Relaxed structures from a DFT study of Al on Nb's site in Nb (Im-3m)

They can include metastable forms and reference structures, such as a clean host or a free molecule. Learned potentials proposed many of the starting structures, and made any amorphous part.

A periodic cell (AlNb215), relaxed in r2SCAN:
216
Lattice="-9.9131 9.9131 9.9131 9.9131 -9.9131 9.9131 9.9131 9.9131 -9.9131" pbc="T T T"
Nb 8.249 8.249 -8.249
Nb 6.594 6.594 -6.594
Nb 9.913 6.609 -6.609
Nb 6.609 9.913 -6.609
Nb 4.957 4.957 -4.957
Nb 8.262 4.957 -4.957
Nb 11.564 4.957 -4.957
Nb 4.957 8.262 -4.957
Nb 8.266 8.266 -4.974
Nb 4.957 11.564 -4.957
Nb 3.319 3.319 -3.319
Nb 6.61 3.302 -3.302
Nb 9.913 3.302 -3.302
Nb 13.216 3.302 -3.302
Nb 3.302 6.61 -3.302
Nb 6.611 6.611 -3.303
Nb 9.913 6.609 -3.307
Nb 3.302 9.913 -3.302
Nb 6.609 9.913 -3.307
Nb 3.302 13.216 -3.302
Nb 1.664 1.664 -1.664
Nb 8.256 1.653 -1.653
Nb 11.57 1.653 -1.653
Nb 4.956 4.956 -1.651
Nb 8.261 4.957 -1.652
Nb 11.565 4.957 -1.652
Nb 1.653 8.256 -1.653
Nb 4.957 8.261 -1.652
Nb 8.261 8.261 -1.657
Nb 1.653 11.57 -1.653
Nb 4.957 11.565 -1.652
Nb 4.94 1.647 -1.647
Nb 14.887 1.647 -1.647
Nb 1.647 4.94 -1.647
Nb 1.647 14.887 -1.647
Al 0 0 0
Nb 3.261 0 0
Nb 6.615 0 0
Nb 9.913 0 0
Nb 13.211 0 0
Nb 16.566 0 0
Nb 0 3.261 0
Nb 3.304 3.304 0
Nb 6.606 3.304 0
Nb 9.913 3.304 0
Nb 13.22 3.304 0
Nb 0 6.615 0
Nb 3.304 6.606 0
Nb 6.611 6.611 0
Nb 9.913 6.609 0
Nb 0 9.913 0
Nb 3.304 9.913 0
Nb 6.609 9.913 0
Nb 0 13.211 0
Nb 3.304 13.22 0
Nb 0 16.566 0
Nb 4.94 -1.647 1.647
Nb 14.887 -1.647 1.647
Nb 4.94 1.647 1.647
Nb 14.887 1.647 1.647
Nb -1.647 4.94 1.647
Nb 1.647 4.94 1.647
Nb -1.647 14.887 1.647
Nb 1.647 14.887 1.647
Nb 1.664 -1.664 1.664
Nb 8.256 -1.653 1.653
Nb 11.57 -1.653 1.653
Nb -1.664 1.664 1.664
Nb 1.664 1.664 1.664
Nb 8.256 1.653 1.653
Nb 11.57 1.653 1.653
Nb 4.956 4.956 1.651
Nb 8.261 4.957 1.652
Nb 11.565 4.957 1.652
Nb -1.653 8.256 1.653
Nb 1.653 8.256 1.653
Nb 4.957 8.261 1.652
Nb 8.261 8.261 1.657
Nb -1.653 11.57 1.653
Nb 1.653 11.57 1.653
Nb 4.957 11.565 1.652
Nb 3.319 -3.319 3.319
Nb 6.61 -3.302 3.302
Nb 9.913 -3.302 3.302
Nb 13.216 -3.302 3.302
Nb 0 0 3.261
Nb 3.304 0 3.304
Nb 6.606 0 3.304
Nb 9.913 0 3.304
Nb 13.22 0 3.304
Nb -3.319 3.319 3.319
Nb 0 3.304 3.304
Nb 3.319 3.319 3.319
Nb 6.61 3.302 3.302
Nb 9.913 3.302 3.302
Nb 13.216 3.302 3.302
Nb -3.302 6.61 3.302
Nb 0 6.606 3.304
Nb 3.302 6.61 3.302
Nb 6.611 6.611 3.303
Nb 9.913 6.609 3.307
Nb -3.302 9.913 3.302
Nb 0 9.913 3.304
Nb 3.302 9.913 3.302
Nb 6.609 9.913 3.307
Nb -3.302 13.216 3.302
Nb 0 13.22 3.304
Nb 3.302 13.216 3.302
Nb 1.647 -1.647 4.94
Nb -1.647 1.647 4.94
Nb 1.647 1.647 4.94
Nb 4.957 -4.957 4.957
Nb 8.262 -4.957 4.957
Nb 11.564 -4.957 4.957
Nb 4.956 -1.651 4.956
Nb 8.261 -1.652 4.957
Nb 11.565 -1.652 4.957
Nb 4.956 1.651 4.956
Nb 8.261 1.652 4.957
Nb 11.565 1.652 4.957
Nb -4.957 4.957 4.957
Nb -1.651 4.956 4.956
Nb 1.651 4.956 4.956
Nb 4.957 4.957 4.957
Nb 8.262 4.957 4.957
Nb 11.564 4.957 4.957
Nb -4.957 8.262 4.957
Nb -1.652 8.261 4.957
Nb 1.652 8.261 4.957
Nb 4.957 8.262 4.957
Nb 8.266 8.266 4.974
Nb -4.957 11.564 4.957
Nb -1.652 11.565 4.957
Nb 1.652 11.565 4.957
Nb 4.957 11.564 4.957
Nb 6.594 -6.594 6.594
Nb 9.913 -6.609 6.609
Nb 3.302 -3.302 6.61
Nb 6.611 -3.303 6.611
Nb 9.913 -3.307 6.609
Nb 0 0 6.615
Nb 3.304 0 6.606
Nb 6.611 0 6.611
Nb 9.913 0 6.609
Nb -3.302 3.302 6.61
Nb 0 3.304 6.606
Nb 3.302 3.302 6.61
Nb 6.611 3.303 6.611
Nb 9.913 3.307 6.609
Nb -6.594 6.594 6.594
Nb -3.303 6.611 6.611
Nb 0 6.611 6.611
Nb 3.303 6.611 6.611
Nb 6.594 6.594 6.594
Nb 9.913 6.609 6.609
Nb -6.609 9.913 6.609
Nb -3.307 9.913 6.609
Nb 0 9.913 6.609
Nb 3.307 9.913 6.609
Nb 6.609 9.913 6.609
Nb 8.249 -8.249 8.249
Nb -8.249 8.249 8.249
Nb 8.249 8.249 8.249
Nb 4.957 -4.957 8.262
Nb 8.266 -4.974 8.266
Nb 1.653 -1.653 8.256
Nb 4.957 -1.652 8.261
Nb 8.261 -1.657 8.261
Nb -1.653 1.653 8.256
Nb 1.653 1.653 8.256
Nb 4.957 1.652 8.261
Nb 8.261 1.657 8.261
Nb -4.957 4.957 8.262
Nb -1.652 4.957 8.261
Nb 1.652 4.957 8.261
Nb 4.957 4.957 8.262
Nb 8.266 4.974 8.266
Nb -4.974 8.266 8.266
Nb -1.657 8.261 8.261
Nb 1.657 8.261 8.261
Nb 4.974 8.266 8.266
Nb 6.609 -6.609 9.913
Nb 3.302 -3.302 9.913
Nb 6.609 -3.307 9.913
Nb 0 0 9.913
Nb 3.304 0 9.913
Nb 6.609 0 9.913
Nb -3.302 3.302 9.913
Nb 0 3.304 9.913
Nb 3.302 3.302 9.913
Nb 6.609 3.307 9.913
Nb -6.609 6.609 9.913
Nb -3.307 6.609 9.913
Nb 0 6.609 9.913
Nb 3.307 6.609 9.913
Nb 6.609 6.609 9.913
Nb 4.957 -4.957 11.564
Nb 1.653 -1.653 11.57
Nb 4.957 -1.652 11.565
Nb -1.653 1.653 11.57
Nb 1.653 1.653 11.57
Nb 4.957 1.652 11.565
Nb -4.957 4.957 11.564
Nb -1.652 4.957 11.565
Nb 1.652 4.957 11.565
Nb 4.957 4.957 11.564
Nb 3.302 -3.302 13.216
Nb 0 0 13.211
Nb 3.304 0 13.22
Nb -3.302 3.302 13.216
Nb 0 3.304 13.22
Nb 3.302 3.302 13.216
Nb 1.647 -1.647 14.887
Nb -1.647 1.647 14.887
Nb 1.647 1.647 14.887
Nb 0 0 16.566
